Relaxed point defects in LiZn2BO4 (I-42m)

Each is one defect in a periodic cell, named by the atoms that it adds and removes. Nearby atoms may have rearranged, and its site needn't be the most stable one. Unless it was free, the lattice is the bulk crystal's, which may come from another functional.

One O vacancy (B23Li23O91Zn46, charge +2), relaxed in r2SCAN:
183
Lattice="4.4106 -8.8211 -7.8157 -8.8211 -4.4106 -7.8157 6.6159 11.0264 -3.9078" pbc="T T T"
O -1.331 -5.734 -16.467
O 1.34 -3.073 -16.48
B -2.201 -6.61 -15.635
Li -0.082 -4.495 -15.611
Li -0.052 0.003 -15.637
Li 4.638 0.23 -15.488
B 1.938 -2.476 -15.388
O -3.05 -10.136 -14.791
O -1.304 -7.487 -14.822
O 1.322 -5.712 -14.816
O -1.305 -3.1 -14.811
O 3.053 -3.075 -14.826
O 1.337 -1.36 -14.828
O 5.679 -1.303 -14.841
O 3.11 1.274 -14.836
Zn -4.575 -10.786 -13.936
Zn -2.175 -8.778 -13.682
Zn 0.013 -6.623 -13.668
Zn -2.215 -4.417 -13.663
Zn -2.223 0.002 -13.678
Zn 6.631 -0.012 -13.663
Zn -0.012 2.192 -13.689
Zn 4.397 2.232 -13.66
Zn 2.208 -4.501 -13.593
Zn -0.083 -2.22 -13.595
Zn 4.423 -2.202 -13.643
Zn 2.212 0.01 -13.647
O -0.843 -9.664 -12.575
O -3.539 -7.969 -12.556
O -0.864 -5.285 -12.55
O 0.903 -3.52 -12.555
O 5.283 -3.542 -12.554
O 0.876 0.876 -12.558
O 5.266 0.861 -12.58
O -0.88 3.523 -12.559
O -5.305 -9.74 -12.54
O 0.908 -7.92 -12.522
O 3.555 -5.32 -12.528
O -3.524 -3.535 -12.531
O -0.896 -0.864 -12.534
O 3.508 -0.902 -12.541
O 3.508 3.532 -12.539
B -4.396 -8.844 -11.725
B 0.021 -8.801 -11.719
Li -2.204 -6.608 -11.72
Li 2.226 -6.643 -11.69
B -4.405 -4.416 -11.711
B 0.011 -4.411 -11.721
B 4.42 -4.421 -11.707
Li -2.228 -2.197 -11.691
Li 2.207 -2.209 -11.684
Li 6.623 -2.22 -11.717
B 0.001 0.005 -11.712
B 4.4 -0.007 -11.727
B 8.815 -0.009 -11.732
Li -2.214 2.187 -11.737
Li 2.194 2.202 -11.71
Li 6.595 2.2 -11.748
B -0.011 4.384 -11.745
B 4.405 4.409 -11.723
O 0.874 -9.708 -10.898
O -5.27 -7.979 -10.893
O -0.885 -7.941 -10.899
O -3.525 -5.297 -10.885
O 0.895 -5.288 -10.903
O 5.306 -5.292 -10.89
O -5.284 -3.533 -10.887
O -0.862 -3.524 -10.91
O 3.537 -3.545 -10.887
O -3.526 -0.866 -10.896
O 0.88 -0.879 -10.9
O 5.288 -0.887 -10.921
O -0.875 0.891 -10.902
O 3.527 0.874 -10.907
O 7.926 0.871 -10.913
O -3.541 3.526 -10.901
O 0.856 3.545 -10.881
O 5.282 3.52 -10.908
O -0.934 5.288 -10.918
O 3.526 5.294 -10.897
Zn 0.249 6.451 -10.035
Zn 2.207 -8.835 -9.779
Zn -4.423 -6.614 -9.775
Zn -0.009 -6.605 -9.779
Zn 4.423 -6.62 -9.776
Zn -6.617 -4.41 -9.783
Zn -2.185 -4.406 -9.783
Zn 2.21 -4.418 -9.753
Zn 6.63 -4.402 -9.774
Zn -4.4 -2.194 -9.782
Zn 0.013 -2.205 -9.757
Zn 4.413 -2.198 -9.777
Zn -2.195 0.004 -9.765
Zn 2.208 -0.007 -9.762
Zn 6.599 -0.01 -9.782
Zn -4.416 2.193 -9.773
Zn 0.007 2.187 -9.754
Zn 4.414 2.189 -9.767
Zn 8.756 2.192 -9.784
Zn -2.207 4.349 -9.783
Zn 2.238 4.374 -9.766
Zn 6.591 4.401 -9.767
O 1.322 -7.498 -8.653
O -3.067 -3.072 -8.656
O -5.742 -5.727 -8.616
O -1.33 -5.739 -8.638
O 3.103 -5.748 -8.607
O -7.489 -3.089 -8.618
O 1.328 -3.099 -8.626
O 5.742 -3.081 -8.642
O -5.733 -1.326 -8.639
O -1.307 -1.317 -8.637
O 3.088 -1.337 -8.638
O -3.073 1.342 -8.642
O 1.333 1.318 -8.635
O 5.745 1.317 -8.637
O -1.31 3.097 -8.626
O 3.098 3.077 -8.629
O 7.497 3.086 -8.629
O 1.285 5.718 -8.637
O 5.724 5.727 -8.638
O 3.056 7.484 -8.65
Li -4.297 -4.411 -7.907
Li 4.411 -4.307 -7.892
B 2.183 -6.633 -7.834
Li -0.012 -4.41 -7.809
B -6.603 -2.201 -7.833
B -2.191 -2.194 -7.822
B 2.208 -2.211 -7.81
Li -4.39 0.01 -7.831
Li 0.01 -0.005 -7.808
Li 4.409 -0.006 -7.808
B -2.199 2.211 -7.813
B 2.213 2.194 -7.808
B 6.616 2.195 -7.81
Li 0.016 4.362 -7.815
Li 4.408 4.402 -7.801
B 2.179 6.626 -7.82
B 6.604 6.608 -7.816
O 3.081 -7.558 -7.004
O 1.338 -5.768 -6.974
O -5.713 -3.055 -6.982
O -1.328 -3.08 -6.987
O 3.095 -3.096 -6.984
O -3.073 -1.305 -7.007
O 1.336 -1.334 -6.984
O 5.742 -1.33 -6.985
O -1.329 1.339 -6.983
O 3.09 1.317 -6.985
O 1.33 3.079 -6.992
O 5.745 3.066 -6.981
O 7.488 5.728 -6.996
O 3.038 5.753 -6.989
O 5.721 7.486 -6.999
Zn -2.201 -4.406 -5.858
Zn 2.169 -4.386 -5.863
Zn -4.364 -2.174 -5.865
Zn -0.003 -2.196 -5.861
Zn 4.412 -2.199 -5.854
Zn -2.193 0.005 -5.856
Zn 2.216 -0.01 -5.853
Zn 0.025 2.178 -5.859
Zn 4.411 2.193 -5.852
Zn 2.21 4.392 -5.853
Zn 4.4 6.605 -5.871
Zn 6.603 8.808 -5.878
O 0.871 -3.531 -4.725
O -0.879 -0.881 -4.721
O 3.537 -0.889 -4.714
O 0.893 0.869 -4.718
O 3.536 3.526 -4.73
O 5.283 5.294 -4.739
O 3.524 7.924 -4.729
O 5.282 9.686 -4.741
Li -2.199 -2.207 -3.908
Li 2.204 -2.209 -3.908
B 0.007 -0.008 -3.9
Li 2.219 2.2 -3.909
B 4.411 4.413 -3.91
O 0.884 -0.892 -3.076
O -0.868 0.872 -3.066
O 3.528 5.293 -3.092
Li -0.022 -0.029 -0.052

One O vacancy (B23Li23O91Zn46), relaxed in r2SCAN:
183
Lattice="4.4106 -8.8211 -7.8157 -8.8211 -4.4106 -7.8157 6.6159 11.0264 -3.9078" pbc="T T T"
O -1.335 -5.744 -16.467
O 1.251 -3.161 -16.411
Li 0.009 0.002 -15.686
B -2.211 -6.624 -15.634
Li -0.071 -4.485 -15.623
Li 4.544 0.13 -15.599
B 1.956 -2.453 -15.438
O -3.079 -10.138 -14.864
O -1.323 -7.497 -14.812
O 1.312 -5.739 -14.81
O -1.334 -3.098 -14.808
O 3.036 -3.091 -14.815
O 1.315 -1.376 -14.813
O 5.714 -1.286 -14.798
O 3.125 1.297 -14.794
Zn -2.211 -8.857 -13.712
Zn -0.005 -6.642 -13.67
Zn -2.219 -4.428 -13.669
Zn 4.405 -2.184 -13.681
Zn -2.217 0.009 -13.693
Zn 2.215 -0.001 -13.674
Zn 6.636 0.015 -13.661
Zn -0.006 2.217 -13.673
Zn 4.425 2.222 -13.658
Zn 2.189 -4.489 -13.619
Zn -0.08 -2.224 -13.616
Zn -4.158 -11.273 -13.54
O -5.199 -9.789 -12.574
O -0.841 -9.671 -12.566
O -0.874 -5.295 -12.551
O -3.528 -3.528 -12.553
O 5.268 -3.528 -12.574
O 0.873 0.863 -12.564
O -3.504 -7.967 -12.544
O 0.91 -7.924 -12.529
O 3.537 -5.314 -12.539
O 0.882 -3.531 -12.548
O -0.905 -0.873 -12.536
O 3.514 -0.892 -12.54
O 5.286 0.873 -12.54
O -0.883 3.533 -12.531
O 3.527 3.534 -12.544
B -4.378 -8.872 -11.74
B 0.025 -8.808 -11.718
Li -2.194 -6.635 -11.725
Li 2.218 -6.641 -11.693
B -4.404 -4.417 -11.729
B -0.004 -4.42 -11.714
B 4.409 -4.41 -11.726
Li -2.233 -2.205 -11.7
Li 2.204 -2.208 -11.7
Li 6.614 -2.208 -11.732
B -0.006 0 -11.719
B 4.404 -0.005 -11.717
B 8.832 -0.001 -11.722
Li -2.213 2.207 -11.731
Li 2.202 2.218 -11.708
Li 6.617 2.205 -11.713
B 0.007 4.426 -11.706
B 4.404 4.413 -11.712
O 0.896 -9.695 -10.891
O -5.278 -7.99 -10.924
O -0.862 -7.936 -10.887
O -3.52 -5.302 -10.912
O 0.881 -5.293 -10.895
O 5.295 -5.276 -10.911
O -5.28 -3.54 -10.911
O -0.882 -3.534 -10.903
O 3.521 -3.533 -10.909
O -3.535 -0.869 -10.913
O 0.873 -0.885 -10.901
O 5.283 -0.89 -10.902
O -0.88 0.886 -10.903
O 3.524 0.873 -10.895
O 7.944 0.873 -10.895
O -3.527 3.532 -10.89
O 0.886 3.53 -10.895
O 5.286 3.526 -10.895
O -0.844 5.318 -10.874
O 3.526 5.291 -10.887
Zn 2.226 -8.817 -9.754
Zn -4.415 -6.635 -9.794
Zn 4.42 -6.61 -9.773
Zn -6.606 -4.422 -9.775
Zn -2.207 -4.424 -9.762
Zn 2.211 -4.418 -9.754
Zn 6.619 -4.405 -9.769
Zn -4.403 -2.216 -9.775
Zn 0 -2.214 -9.76
Zn 4.407 -2.219 -9.763
Zn -2.207 -0.002 -9.773
Zn 2.198 -0.008 -9.76
Zn 6.607 -0.004 -9.776
Zn -4.415 2.201 -9.779
Zn -0.001 2.213 -9.771
Zn 4.39 2.216 -9.765
Zn 8.819 2.229 -9.805
Zn -2.171 4.415 -9.809
Zn 6.613 4.413 -9.773
Zn 2.153 4.477 -9.752
Zn 0.019 -6.62 -9.737
Zn -0.234 6.862 -9.636
O -5.73 -5.755 -8.656
O -7.471 -3.073 -8.689
O -5.711 -1.307 -8.672
O 3.058 3.106 -8.655
O 1.244 5.823 -8.667
O 1.341 -7.51 -8.61
O -1.322 -5.738 -8.627
O 3.087 -5.745 -8.641
O -3.072 -3.084 -8.647
O 1.326 -3.091 -8.634
O 5.73 -3.091 -8.637
O -1.319 -1.319 -8.644
O 3.086 -1.333 -8.636
O -3.086 1.328 -8.646
O 1.317 1.324 -8.641
O 5.728 1.323 -8.647
O -1.332 3.095 -8.639
O 7.497 3.076 -8.641
O 5.731 5.734 -8.639
O 3.07 7.52 -8.638
Li 0 4.421 -7.868
B 2.234 -6.621 -7.785
Li 4.411 -4.468 -7.785
Li -8.762 -4.36 -7.787
Li -4.455 -4.42 -7.797
Li 0.011 -4.412 -7.79
B -6.595 -2.196 -7.846
B -2.2 -2.203 -7.819
B 2.209 -2.215 -7.806
Li -4.408 -0.007 -7.828
Li 0 -0.005 -7.811
Li 4.407 -0.006 -7.815
B -2.209 2.206 -7.822
B 2.194 2.216 -7.827
B 6.608 2.201 -7.823
Li 4.391 4.416 -7.834
B 2.163 6.647 -7.838
B 6.628 6.609 -7.826
O -5.715 -3.09 -7.051
O 3.121 -7.474 -6.953
O 1.335 -5.738 -6.98
O -1.323 -3.082 -6.989
O 3.086 -3.096 -6.981
O -3.079 -1.321 -6.999
O 1.331 -1.329 -6.989
O 5.734 -1.331 -6.992
O -1.33 1.33 -6.996
O 3.08 1.339 -7.002
O 1.309 3.097 -7.008
O 5.732 3.082 -6.999
O 7.509 5.726 -7.002
O 3.042 5.75 -7.016
O 5.751 7.496 -7.001
Zn -2.217 -4.399 -5.857
Zn -4.434 -2.215 -5.902
Zn 0.016 -2.222 -5.858
Zn 4.423 -2.232 -5.855
Zn -2.202 -0.005 -5.864
Zn 2.217 -0.003 -5.867
Zn 0.012 2.191 -5.871
Zn 4.405 2.206 -5.865
Zn 2.197 4.414 -5.874
Zn 4.398 6.618 -5.899
Zn 6.625 8.827 -5.859
Zn 2.272 -4.465 -5.838
O 5.279 5.3 -4.753
O 0.904 -3.557 -4.746
O -0.87 -0.883 -4.742
O 3.543 -0.889 -4.741
O 0.891 0.878 -4.735
O 3.522 3.536 -4.744
O 3.542 7.938 -4.734
O 5.304 9.702 -4.719
Li -2.204 -2.195 -3.921
Li 2.214 -2.222 -3.927
B 0.011 -0.008 -3.913
Li 2.21 2.203 -3.896
B 4.403 4.419 -3.921
O 0.893 -0.894 -3.1
O -0.867 0.872 -3.086
O 3.522 5.303 -3.104

One O vacancy (B23Li23O91Zn46, charge +1, atomic moments summing to 0.5 μB), relaxed in r2SCAN:
183
Lattice="4.4106 -8.8211 -7.8157 -8.8211 -4.4106 -7.8157 6.6159 11.0264 -3.9078" pbc="T T T"
O -1.336 -5.743 -16.468
O 1.292 -3.12 -16.442
Li -0.023 0.007 -15.663
B -2.206 -6.621 -15.632
Li -0.078 -4.491 -15.622
Li 4.59 0.179 -15.549
B 1.933 -2.478 -15.396
O -3.062 -10.138 -14.832
O -1.31 -7.493 -14.816
O 1.316 -5.724 -14.813
O -1.318 -3.099 -14.81
O 3.044 -3.083 -14.818
O 1.328 -1.369 -14.818
O 5.692 -1.287 -14.817
O 3.125 1.281 -14.809
Zn -4.286 -11.118 -13.678
Zn -2.19 -8.817 -13.697
Zn 0.006 -6.633 -13.667
Zn -2.215 -4.423 -13.665
Zn 4.414 -2.19 -13.656
Zn -2.219 0.008 -13.685
Zn 2.213 0.008 -13.652
Zn 6.633 0.005 -13.66
Zn -0.01 2.213 -13.671
Zn 4.413 2.228 -13.652
Zn 2.196 -4.5 -13.599
Zn -0.086 -2.223 -13.6
O -5.227 -9.782 -12.564
O -0.842 -9.668 -12.568
O 5.275 -3.534 -12.563
O 0.874 0.874 -12.556
O 5.278 0.867 -12.552
O -3.515 -7.97 -12.545
O 0.909 -7.923 -12.525
O -0.867 -5.292 -12.548
O 3.547 -5.319 -12.532
O -3.524 -3.53 -12.544
O 0.892 -3.527 -12.548
O -0.9 -0.867 -12.533
O 3.509 -0.896 -12.535
O -0.884 3.539 -12.533
O 3.519 3.535 -12.54
B -4.38 -8.866 -11.732
B 0.024 -8.805 -11.716
Li -2.195 -6.622 -11.716
Li 2.223 -6.644 -11.688
B -4.403 -4.416 -11.722
B 0.002 -4.418 -11.712
B 4.415 -4.415 -11.715
Li -2.23 -2.202 -11.694
Li 2.206 -2.208 -11.684
Li 6.619 -2.211 -11.723
B -0.003 0.005 -11.713
B 4.402 -0.006 -11.716
B 8.823 -0.006 -11.728
Li -2.216 2.198 -11.736
Li 2.2 2.219 -11.699
Li 6.607 2.202 -11.724
B 0.004 4.421 -11.718
B 4.405 4.412 -11.713
O 0.888 -9.702 -10.893
O -5.273 -7.994 -10.911
O -0.868 -7.939 -10.886
O -3.522 -5.299 -10.9
O 0.888 -5.293 -10.895
O 5.303 -5.283 -10.903
O -5.281 -3.535 -10.903
O -0.873 -3.531 -10.902
O 3.529 -3.54 -10.897
O -3.531 -0.866 -10.907
O 0.875 -0.881 -10.897
O 5.283 -0.891 -10.906
O -0.879 0.89 -10.901
O 3.526 0.874 -10.895
O 7.936 0.87 -10.902
O -3.534 3.527 -10.897
O 0.871 3.546 -10.885
O 5.286 3.523 -10.898
O -0.885 5.32 -10.887
O 3.527 5.293 -10.888
Zn 2.216 -8.825 -9.763
Zn -4.418 -6.627 -9.788
Zn 4.423 -6.612 -9.777
Zn -6.607 -4.416 -9.782
Zn -2.199 -4.417 -9.765
Zn 6.624 -4.402 -9.772
Zn -4.396 -2.208 -9.782
Zn 0.008 -2.212 -9.755
Zn 4.411 -2.214 -9.762
Zn -2.202 0.001 -9.768
Zn 2.202 -0.008 -9.757
Zn 6.601 -0.007 -9.777
Zn -4.417 2.196 -9.777
Zn 0.003 2.205 -9.765
Zn 4.397 2.209 -9.761
Zn 8.787 2.215 -9.801
Zn -2.188 4.378 -9.804
Zn 2.181 4.448 -9.755
Zn 6.606 4.41 -9.772
Zn -0.082 6.732 -9.78
Zn 0.014 -6.617 -9.744
Zn 2.212 -4.42 -9.749
O -7.475 -3.077 -8.659
O -5.716 -1.314 -8.658
O 1.247 5.794 -8.662
O 1.345 -7.506 -8.616
O -5.734 -5.741 -8.642
O -1.323 -5.739 -8.628
O 3.101 -5.746 -8.625
O -3.075 -3.082 -8.644
O 1.33 -3.096 -8.628
O 5.734 -3.094 -8.631
O -1.316 -1.321 -8.642
O 3.089 -1.334 -8.634
O -3.08 1.336 -8.644
O 1.323 1.324 -8.639
O 5.736 1.324 -8.642
O -1.322 3.098 -8.633
O 3.07 3.102 -8.645
O 7.5 3.081 -8.636
O 5.731 5.73 -8.637
O 3.061 7.507 -8.642
B 2.227 -6.621 -7.798
Li -4.401 -4.416 -7.827
Li 0.007 -4.412 -7.791
Li 4.413 -4.415 -7.81
B -6.592 -2.194 -7.847
B -2.197 -2.2 -7.818
B 2.211 -2.214 -7.804
Li -4.396 0.004 -7.83
Li 0.004 -0.006 -7.81
Li 4.408 -0.005 -7.811
B -2.204 2.21 -7.818
B 2.2 2.211 -7.82
B 6.614 2.2 -7.817
Li 0.007 4.392 -7.844
Li 4.397 4.411 -7.822
B 2.162 6.644 -7.832
B 6.622 6.609 -7.822
O 3.123 -7.511 -6.966
O 1.348 -5.753 -6.97
O -5.713 -3.074 -7.021
O -1.326 -3.08 -6.985
O 3.093 -3.096 -6.979
O -3.077 -1.311 -7.002
O 1.334 -1.331 -6.986
O 5.739 -1.332 -6.987
O -1.33 1.336 -6.99
O 3.083 1.334 -6.997
O 1.315 3.093 -7.002
O 5.74 3.076 -6.991
O 7.503 5.729 -6.995
O 3.031 5.754 -7.008
O 5.74 7.492 -7.002
Zn -2.209 -4.403 -5.854
Zn -4.397 -2.193 -5.886
Zn 0.011 -2.214 -5.856
Zn 4.421 -2.218 -5.851
Zn -2.195 0 -5.859
Zn 2.218 -0.004 -5.862
Zn 0.02 2.184 -5.865
Zn 4.409 2.202 -5.86
Zn 2.202 4.404 -5.863
Zn 4.397 6.613 -5.893
Zn 6.616 8.817 -5.869
Zn 2.246 -4.438 -5.845
O 0.896 -3.551 -4.74
O -0.872 -0.883 -4.733
O 3.542 -0.888 -4.729
O 0.892 0.874 -4.727
O 3.528 3.532 -4.739
O 5.279 5.299 -4.75
O 3.533 7.932 -4.734
O 5.294 9.693 -4.729
Li -2.2 -2.2 -3.916
Li 2.211 -2.217 -3.921
B 0.01 -0.009 -3.906
Li 2.215 2.201 -3.903
B 4.406 4.417 -3.918
O 0.89 -0.893 -3.088
O -0.866 0.871 -3.075
O 3.524 5.299 -3.1
Li 0.013 0.004 -0.032
